Relaxed structures from a DFT study of an O vacancy in amorphous InGaZnO4 of low density (4.75 g/cm³)

They can include metastable forms and reference structures, such as a clean host or a free molecule. Learned potentials proposed many of the starting structures, and made any amorphous part.

A periodic cell (Ga24In24O95Zn24), relaxed in r2SCAN:
167
Lattice="13.9776 0 0 0 13.9776 0 0 0 13.9776" pbc="T T T"
In 5.859 4.082 0.045
O 2.196 1.365 0.137
O 12.824 3.099 0.152
In 0.55 4.449 0.159
O 13.266 0.362 0.292
Zn 4.058 0.618 0.273
O 13.298 10.326 0.261
O 10.535 12.698 0.27
O 2.326 5.711 0.52
O 10.693 5.384 0.678
O 10.226 9.665 0.763
Ga 8.868 5.621 0.928
O 8.786 7.45 0.888
Ga 10.642 7.824 0.873
O 7.544 11.515 1.11
In 11.613 11.091 1.208
Zn 10.879 3.648 1.413
In 5.225 7.469 1.402
Ga 12.918 1.764 1.493
O 6.272 9.201 1.537
In 8.331 9.489 1.478
In 0.797 12.063 1.611
O 3.326 8.269 1.719
Ga 1.997 6.959 1.809
O 0.279 7.66 1.864
O 4.22 11.411 1.894
O 4.612 0.705 2.024
Ga 5.993 11.013 2.03
O 5.756 3.622 2.066
Zn 1.907 1.292 2.156
O 0.169 4.772 2.181
O 1.377 10.215 2.282
O 12.86 12.458 2.315
O 2.861 2.974 2.525
O 11.298 7.313 2.532
Ga 3.149 9.982 2.505
O 1.979 13.428 2.523
O 11.521 2.351 2.57
O 8.601 4.94 2.642
O 0.231 2.025 2.708
Ga 4.613 2.386 2.845
Zn 3.794 13.138 3.001
In 13.017 6.256 3.134
O 12.03 10.066 3.147
Ga 1.583 4.079 3.234
O 5.471 6.386 3.153
Zn 6.755 4.747 3.27
O 2.271 5.981 3.365
Zn 0.023 9.269 3.389
O 8.978 9.602 3.47
O 6.272 10.984 3.875
Ga 12.653 11.666 3.97
In 10.843 8.639 4.13
Ga 3.925 5.947 4.189
In 9.916 5.121 4.252
O 3.596 9.826 4.252
In 12.879 2.569 4.418
O 12 4.829 4.43
O 5.141 2.13 4.55
O 13.276 7.758 4.61
Ga 7.739 10.223 4.659
O 0.111 10.864 4.72
O 0.709 3.694 4.796
O 11.435 12.565 4.933
O 4.124 13.05 4.869
O 3.549 4.378 5.021
O 9.898 6.989 5.07
Zn 6.231 7.121 5.121
O 6.617 5.139 5.196
Zn 11.798 0.378 5.335
In 4.702 11.169 5.373
O 9.169 3.726 5.577
O 4.37 7.043 5.566
Zn 3.285 8.536 5.617
O 7.212 8.694 5.635
Zn 4.939 0.58 5.677
Zn 5.195 3.664 5.665
O 8.347 11.636 5.691
Zn 10.245 11.487 5.914
Zn 1.923 4.407 6.054
O 10.428 9.521 6.065
O 6.832 0.488 6.179
Zn 12.323 4.896 6.458
Zn 0.399 10.436 6.468
Zn 10.061 2.453 6.639
O 11.989 3.024 6.631
In 13.9 7.498 6.617
In 8.929 8.03 6.587
O 1.635 8.662 6.569
Ga 7.374 12.804 6.714
In 7.692 4.43 6.886
O 0.238 5.475 6.95
O 10.733 0.653 7.127
O 4.043 9.791 7.05
O 5.886 11.78 7.053
O 5.899 3.476 7.516
O 13.122 9.176 7.538
O 4.493 1.255 7.637
O 8.376 6.218 7.586
O 10.633 11.742 7.803
O 2.556 4.331 7.874
In 6.81 1.445 8.038
O 1.403 11.058 7.962
O 11.58 5.813 8.052
Ga 2.531 9.511 8.117
In 12.385 1.673 8.201
O 8.546 2.801 8.173
Zn 3.984 3.144 8.191
In 11.199 9.756 8.181
Ga 9.941 13.352 8.315
O 8.131 13.515 8.26
Zn 4.891 11.032 8.376
Ga 0.861 4.494 8.513
O 9.848 8.2 8.526
Ga 9.888 6.343 8.646
O 0.202 2.764 8.726
O 13.447 0.069 8.997
O 2.682 13.614 9.335
Ga 4.161 0.724 9.39
O 1.56 8.629 9.418
Zn 0.027 9.824 9.396
O 11.207 2.787 9.51
Ga 2.137 11.894 9.479
O 3.554 10.709 9.588
In 1.17 1.147 9.659
Ga 9.433 3.288 9.742
In 12.04 4.686 9.838
O 12.259 10.471 9.831
O 5.934 0.811 9.913
O 0.038 5.4 9.865
O 3.162 2.223 9.953
O 9.774 5.105 9.991
O 10.608 13.586 9.986
In 12.471 12.535 10.101
O 0.67 11.609 10.507
O 8.742 2.409 11.202
Zn 2.034 8.155 11.175
Zn 9.639 0.525 11.38
Zn 0.982 5.551 11.512
O 2.738 6.482 11.631
O 1.168 1.031 11.681
In 6.44 0.818 11.943
O 11.797 4.331 11.864
O 11.375 1.036 12.206
In 2.876 2.37 12.155
O 12.64 12.437 12.17
O 4.418 0.744 12.433
O 1.455 3.884 12.388
O 0.934 9.094 12.389
O 8.157 13.713 12.42
In 0.261 11.077 12.487
Ga 11.586 2.759 12.757
O 4.197 3.905 12.794
Ga 8.486 3.085 12.963
Ga 3.487 5.61 13.053
Zn 11.85 5.813 13.06
O 13.835 6.158 13.079
Ga 0.944 0.265 13.298
O 6.841 2.341 13.274
Ga 11.824 13.608 13.293
O 11.694 7.703 13.391
O 7.872 4.739 13.648
O 1.353 12.476 13.602
O 10.037 2.768 13.819
In 13.684 8.22 13.825
O 5.131 6.149 13.85
Zn 8.6 12.671 13.963

A periodic cell (Ga24In24O95Zn24), relaxed in HSE06:
167
Lattice="13.9776 0 0 0 13.9776 0 0 0 13.9776" pbc="T T T"
In 5.856 4.086 0.036
O 2.209 1.34 0.137
O 12.821 3.118 0.129
In 0.53 4.486 0.147
O 13.262 10.289 0.221
O 13.267 0.388 0.297
Zn 4.055 0.585 0.273
O 10.546 12.68 0.264
O 2.308 5.738 0.493
O 10.688 5.38 0.685
O 10.213 9.666 0.775
Ga 8.87 5.624 0.93
O 8.79 7.449 0.888
Ga 10.641 7.829 0.865
O 7.524 11.5 1.098
In 11.623 11.071 1.192
Zn 10.838 3.629 1.415
In 5.205 7.465 1.396
In 8.312 9.484 1.448
Ga 12.931 1.807 1.479
O 6.261 9.188 1.497
In 0.819 12.088 1.654
Ga 1.986 6.955 1.808
O 0.276 7.656 1.831
O 3.325 8.264 1.762
O 4.212 11.4 1.899
O 4.62 0.701 2.023
O 5.772 3.609 2.047
Ga 5.979 10.99 2.021
Zn 1.922 1.302 2.155
O 0.166 4.801 2.164
O 1.367 10.226 2.28
O 12.868 12.422 2.303
O 2.878 2.977 2.541
O 11.312 7.338 2.523
Ga 3.134 9.984 2.524
O 11.54 2.354 2.566
O 8.628 4.929 2.645
O 1.985 13.445 2.565
O 0.255 2.079 2.679
Ga 4.629 2.383 2.838
Zn 3.807 13.144 3.016
In 13.011 6.266 3.134
O 5.476 6.366 3.124
Ga 1.56 4.064 3.207
O 12.006 10.063 3.151
Zn 6.771 4.741 3.256
O 2.286 5.953 3.338
Zn 0.013 9.271 3.393
O 8.927 9.602 3.442
O 6.235 10.942 3.868
Ga 12.635 11.655 3.966
In 10.767 8.66 4.082
Ga 3.933 5.94 4.162
In 9.911 5.121 4.276
O 3.54 9.883 4.282
In 12.906 2.543 4.42
O 11.984 4.854 4.43
O 5.154 2.138 4.543
O 13.372 7.727 4.596
Ga 7.714 10.222 4.656
O 0.087 10.868 4.729
O 0.71 3.697 4.785
O 11.425 12.563 4.922
O 4.137 13.056 4.885
O 3.575 4.399 5.041
O 9.862 7.005 5.033
Zn 6.237 7.114 5.129
O 6.639 5.14 5.191
Zn 11.794 0.373 5.337
In 4.697 11.183 5.387
O 4.371 7.067 5.511
O 9.175 3.741 5.605
Zn 3.295 8.555 5.626
O 7.228 8.69 5.642
O 8.323 11.661 5.646
Zn 4.936 0.601 5.686
Zn 5.216 3.67 5.66
Zn 10.216 11.487 5.892
Zn 1.939 4.397 6.04
O 10.419 9.517 6.031
O 6.821 0.492 6.208
Zn 12.328 4.888 6.461
Zn 0.422 10.436 6.471
In 13.934 7.502 6.602
In 8.941 8.033 6.58
O 1.652 8.666 6.595
Zn 10.074 2.462 6.669
O 11.995 3.019 6.652
Ga 7.373 12.805 6.718
In 7.693 4.44 6.897
O 0.229 5.484 6.957
O 4.055 9.785 7.071
O 5.899 11.762 7.053
O 10.753 0.647 7.154
O 5.912 3.486 7.519
O 13.124 9.16 7.524
O 8.38 6.227 7.579
O 4.491 1.278 7.658
O 10.573 11.713 7.784
O 2.546 4.326 7.871
In 6.807 1.453 8.048
O 1.416 11.058 7.984
O 11.559 5.8 8.064
Ga 2.545 9.514 8.136
In 12.397 1.676 8.215
O 8.536 2.807 8.184
Zn 3.989 3.164 8.222
In 11.21 9.762 8.157
Ga 9.948 13.336 8.324
O 8.142 13.517 8.251
Zn 4.938 10.984 8.393
Ga 0.849 4.471 8.496
O 9.862 8.21 8.505
O 0.235 2.724 8.698
Ga 9.88 6.354 8.651
O 13.437 0.075 9.036
Ga 4.161 0.734 9.4
O 1.579 8.641 9.437
Zn 0.042 9.839 9.383
O 2.687 13.614 9.352
O 11.204 2.801 9.495
Ga 2.157 11.889 9.503
O 3.579 10.715 9.603
In 1.175 1.133 9.675
Ga 9.431 3.298 9.743
In 12.017 4.696 9.841
O 12.271 10.502 9.788
O 5.936 0.814 9.916
O 0.025 5.34 9.864
O 3.165 2.22 9.978
O 9.75 5.115 9.99
O 10.603 13.546 10.001
In 12.479 12.54 10.134
O 0.699 11.594 10.538
O 8.761 2.416 11.204
Zn 2.066 8.174 11.194
Zn 9.633 0.513 11.385
Zn 0.991 5.529 11.497
O 2.739 6.473 11.618
O 1.178 1.03 11.692
In 6.433 0.811 11.943
O 11.752 4.327 11.853
O 11.358 1.032 12.231
In 2.879 2.366 12.171
O 12.678 12.455 12.187
O 4.428 0.732 12.435
O 1.47 3.883 12.416
O 0.965 9.096 12.422
O 8.136 13.707 12.422
In 0.284 11.071 12.514
Ga 11.566 2.761 12.758
O 4.197 3.902 12.801
Ga 8.476 3.098 12.95
Ga 3.481 5.604 13.043
O 13.813 6.155 13.043
Zn 11.823 5.808 13.053
O 6.83 2.36 13.234
Ga 0.939 0.262 13.304
Ga 11.835 13.608 13.308
O 11.685 7.7 13.384
O 1.338 12.477 13.641
O 7.866 4.741 13.658
O 10.017 2.769 13.816
In 13.676 8.206 13.803
O 5.117 6.149 13.851
Zn 8.604 12.664 13.964

A periodic cell (Ga24In24O95Zn24), relaxed in r2SCAN:
167
Lattice="13.9776 0 0 0 13.9776 0 0 0 13.9776" pbc="T T T"
In 5.856 4.142 0.026
Zn 8.542 12.685 0.019
O 9.997 2.723 0.098
In 0.478 4.492 0.106
O 13.207 10.327 0.116
O 2.165 1.403 0.185
O 10.504 12.715 0.206
O 13.235 0.371 0.319
Zn 4.03 0.635 0.279
O 12.784 3.087 0.328
O 2.281 5.775 0.421
O 10.133 9.756 0.622
O 10.788 5.315 0.691
Ga 10.593 7.942 0.71
O 8.777 7.448 0.831
Ga 8.983 5.619 0.966
In 11.579 11.118 1.141
O 7.54 11.533 1.191
In 5.211 7.492 1.389
O 6.26 9.216 1.544
In 8.318 9.483 1.51
Ga 12.922 1.683 1.633
In 0.763 12.143 1.647
Zn 11.009 3.661 1.714
Ga 1.976 7.008 1.724
O 0.263 7.703 1.667
O 3.316 8.323 1.667
O 4.224 11.446 1.915
O 4.599 0.734 2.015
O 5.754 3.681 2.057
O 0.249 4.917 2.106
Ga 5.99 11.016 2.083
Zn 1.899 1.384 2.223
O 1.341 10.272 2.238
O 12.809 12.527 2.28
O 11.247 7.49 2.365
Ga 3.118 10.021 2.465
O 1.967 13.508 2.521
O 2.874 3.048 2.574
O 8.681 4.958 2.685
O 11.537 2.117 2.768
O 0.247 2.169 2.794
Ga 4.628 2.421 2.805
In 12.915 6.366 2.896
Zn 3.778 13.174 2.998
O 5.529 6.409 3.139
O 11.974 10.151 3.063
Ga 1.615 4.234 3.178
Zn 6.825 4.822 3.183
O 2.38 6.053 3.284
Zn 13.949 9.379 3.301
O 8.975 9.573 3.495
O 11.84 4.697 3.682
O 6.258 10.899 3.931
Ga 12.539 11.735 3.928
In 10.887 8.666 4.095
Ga 3.982 5.972 4.18
O 3.5 9.881 4.228
In 12.914 2.905 4.435
In 9.923 5.093 4.367
O 13.184 7.901 4.373
O 5.158 2.115 4.499
Ga 7.754 10.175 4.719
O 0.02 11.006 4.697
O 11.105 12.49 4.731
O 0.725 4.071 4.786
O 4.105 13.057 4.862
O 3.676 4.433 5.108
O 10.095 6.978 5.114
Zn 6.311 7.122 5.128
O 6.838 5.169 5.166
Zn 11.433 0.178 5.404
Zn 5.448 3.713 5.434
In 4.658 11.167 5.367
O 13.04 1.099 5.54
O 4.441 7.098 5.527
Zn 3.247 8.511 5.516
Zn 4.878 0.608 5.676
O 7.33 8.63 5.707
O 9.414 3.739 5.816
O 8.314 11.604 5.762
Zn 10.2 11.45 6.034
Zn 2.003 4.271 6.085
O 10.451 9.514 6.101
O 6.744 0.471 6.203
In 13.782 7.468 6.415
O 1.573 8.643 6.438
Zn 0.426 10.487 6.406
O 12.301 3.429 6.635
In 9.058 7.938 6.648
Ga 7.302 12.791 6.718
In 7.826 4.434 6.966
Zn 12.66 5.262 6.988
O 4.027 9.717 7.004
O 5.837 11.736 7.052
O 10.694 0.763 7.153
Zn 10.373 2.791 7.194
O 6.018 3.469 7.345
O 13.146 9.273 7.423
O 4.41 1.353 7.59
In 12.814 1.465 7.615
O 8.551 6.182 7.685
Zn 4.186 3.291 7.778
O 2.537 4.143 7.848
O 10.675 11.81 7.921
Ga 2.503 9.376 8.005
O 1.46 10.986 8.005
In 6.816 1.444 8.059
In 11.251 9.719 8.173
O 8.073 13.53 8.242
Ga 9.888 13.483 8.325
O 8.453 2.829 8.353
Zn 4.96 10.844 8.368
O 11.681 5.799 8.61
O 9.93 8.18 8.606
O 0.533 1.94 8.711
O 13.071 13.683 8.828
Ga 9.927 6.333 8.966
O 11.07 2.805 9.165
Ga 1.568 3.349 9.196
Zn 0.055 9.771 9.234
Ga 3.992 0.945 9.342
O 1.56 8.562 9.354
O 2.772 13.56 9.381
Ga 2.368 11.758 9.497
O 3.682 10.517 9.639
O 0.368 4.62 9.803
In 0.77 0.176 9.925
O 5.787 1.01 9.908
Ga 9.387 3.356 9.895
In 12.286 4.305 9.916
O 12.338 10.339 9.883
O 3.049 2.464 10.024
In 12.016 12.365 10.037
O 10.282 13.491 10.099
O 9.488 5.135 10.248
O 0.892 11.951 10.553
Zn 2.05 8.159 11.129
O 8.778 2.422 11.359
Zn 1.019 5.49 11.408
Zn 9.53 0.552 11.504
O 2.732 6.467 11.553
O 1.094 1.018 11.729
In 6.362 0.897 11.927
O 11.753 4.183 11.897
O 12.618 12.512 12.045
O 11.309 1.076 12.249
In 2.829 2.367 12.201
O 0.901 9.159 12.246
O 4.343 0.775 12.435
O 1.412 3.853 12.403
In 0.233 11.148 12.399
O 8.02 13.734 12.489
O 4.174 3.924 12.802
O 13.781 6.144 12.88
Ga 11.501 2.734 12.985
Ga 3.483 5.636 13.011
Zn 11.775 5.776 12.987
Ga 8.489 3.055 13.13
O 11.634 7.684 13.242
O 6.793 2.364 13.316
Ga 11.813 13.622 13.258
Ga 0.925 0.286 13.369
In 13.63 8.234 13.644
O 1.297 12.485 13.631
O 7.901 4.733 13.748
O 5.114 6.194 13.819

A periodic cell (Ga24In24O95Zn24), relaxed in HSE06:
167
Lattice="13.9776 0 0 0 13.9776 0 0 0 13.9776" pbc="T T T"
O 9.967 2.697 0.044
In 5.831 4.139 0.034
Zn 8.543 12.686 0.012
In 0.465 4.524 0.107
O 13.172 10.282 0.072
O 2.152 1.382 0.185
O 10.513 12.693 0.2
O 13.209 0.411 0.322
Zn 3.996 0.604 0.287
O 12.77 3.113 0.269
O 2.267 5.807 0.393
O 10.134 9.741 0.637
O 10.749 5.297 0.677
Ga 10.594 7.932 0.719
O 8.777 7.449 0.857
Ga 8.96 5.627 0.971
In 11.593 11.095 1.119
O 7.533 11.532 1.187
In 5.216 7.501 1.367
O 6.265 9.217 1.503
In 8.316 9.494 1.5
Ga 12.9 1.761 1.603
Zn 10.845 3.605 1.636
O 0.266 7.691 1.64
Ga 1.983 7.027 1.706
O 3.331 8.333 1.687
In 0.795 12.172 1.699
O 4.225 11.444 1.923
O 4.615 0.73 2.011
O 5.768 3.666 2.055
O 0.256 4.915 2.111
Ga 5.987 11.005 2.073
Zn 1.882 1.4 2.227
O 1.341 10.287 2.248
O 12.821 12.491 2.254
O 11.272 7.474 2.362
Ga 3.117 10.028 2.482
O 2.886 3.045 2.574
O 1.987 13.529 2.562
O 11.522 2.207 2.748
O 8.742 4.899 2.687
O 0.224 2.18 2.776
Ga 4.639 2.411 2.808
In 12.943 6.371 2.921
Zn 3.804 13.187 3.021
O 5.562 6.396 3.088
O 11.953 10.155 3.065
Ga 1.645 4.252 3.172
Zn 6.864 4.799 3.179
O 2.409 6.059 3.249
Zn 13.938 9.41 3.32
O 8.955 9.572 3.48
O 11.937 4.773 3.886
O 6.238 10.865 3.922
Ga 12.514 11.745 3.914
Ga 4.021 5.984 4.126
In 10.863 8.664 4.067
O 3.474 9.918 4.252
In 12.954 2.94 4.43
In 9.967 5.087 4.386
O 13.205 7.911 4.371
O 5.156 2.114 4.504
Ga 7.742 10.171 4.713
O 13.969 11.038 4.707
O 11.098 12.517 4.716
O 0.784 4.045 4.786
O 4.121 13.05 4.887
O 3.709 4.461 5.065
O 10.041 6.995 5.066
Zn 6.335 7.105 5.146
O 6.855 5.156 5.156
Zn 11.377 0.22 5.383
In 4.666 11.167 5.381
O 13.015 1.112 5.478
Zn 5.444 3.709 5.452
O 4.456 7.122 5.464
Zn 3.25 8.52 5.517
Zn 4.872 0.619 5.698
O 7.344 8.631 5.711
O 8.297 11.616 5.729
O 9.46 3.761 5.857
Zn 10.184 11.447 5.996
Zn 2.076 4.271 6.075
O 10.458 9.512 6.076
O 6.729 0.458 6.239
In 13.763 7.49 6.415
O 1.566 8.639 6.435
Zn 0.424 10.512 6.413
In 9.072 7.947 6.634
O 12.373 3.393 6.732
Ga 7.298 12.777 6.732
In 7.839 4.435 6.965
Zn 12.671 5.257 7.011
O 4.021 9.696 7.03
O 5.855 11.692 7.06
O 10.738 0.767 7.173
Zn 10.423 2.805 7.242
O 6.021 3.496 7.347
O 13.144 9.297 7.424
O 4.423 1.371 7.625
In 12.895 1.405 7.553
O 8.554 6.196 7.656
Zn 4.22 3.309 7.881
O 2.55 4.135 7.859
O 10.661 11.805 7.878
Ga 2.481 9.36 7.99
O 1.488 10.992 8.018
In 6.819 1.443 8.072
In 11.246 9.744 8.158
O 8.098 13.533 8.228
Ga 9.91 13.473 8.317
O 8.409 2.845 8.366
Zn 4.998 10.774 8.387
O 11.644 5.786 8.629
O 9.935 8.198 8.583
O 0.6 1.864 8.66
O 13.084 13.671 8.85
Ga 9.898 6.354 8.971
O 10.99 2.847 9.208
Ga 1.571 3.304 9.172
Zn 0.056 9.805 9.235
Ga 4.001 0.926 9.361
O 1.563 8.586 9.366
O 2.789 13.538 9.404
Ga 2.408 11.732 9.53
O 3.739 10.532 9.697
O 0.352 4.537 9.811
In 0.794 0.14 9.929
O 5.796 0.995 9.921
Ga 9.323 3.412 9.906
In 12.274 4.285 9.895
O 12.323 10.367 9.863
O 3.058 2.454 10.034
In 12.023 12.377 10.076
O 10.281 13.463 10.097
O 9.365 5.192 10.244
O 0.921 11.916 10.575
Zn 2.072 8.171 11.136
O 8.753 2.434 11.354
Zn 1.018 5.448 11.398
Zn 9.513 0.559 11.48
O 2.718 6.452 11.535
O 1.094 0.997 11.724
In 6.342 0.885 11.939
O 11.692 4.186 11.857
O 12.65 12.523 12.063
O 11.292 1.06 12.245
In 2.822 2.359 12.21
O 0.92 9.152 12.273
O 4.335 0.772 12.443
O 1.417 3.842 12.439
In 0.253 11.138 12.429
O 8.002 13.738 12.483
O 4.162 3.921 12.808
Ga 11.486 2.731 12.939
O 13.758 6.126 12.854
Ga 3.474 5.633 12.996
Zn 11.747 5.763 12.974
Ga 8.45 3.066 13.106
O 11.625 7.667 13.25
O 6.763 2.376 13.296
Ga 11.812 13.622 13.267
Ga 0.893 0.29 13.371
In 13.619 8.212 13.624
O 1.262 12.494 13.672
O 7.873 4.728 13.771
O 5.098 6.193 13.816
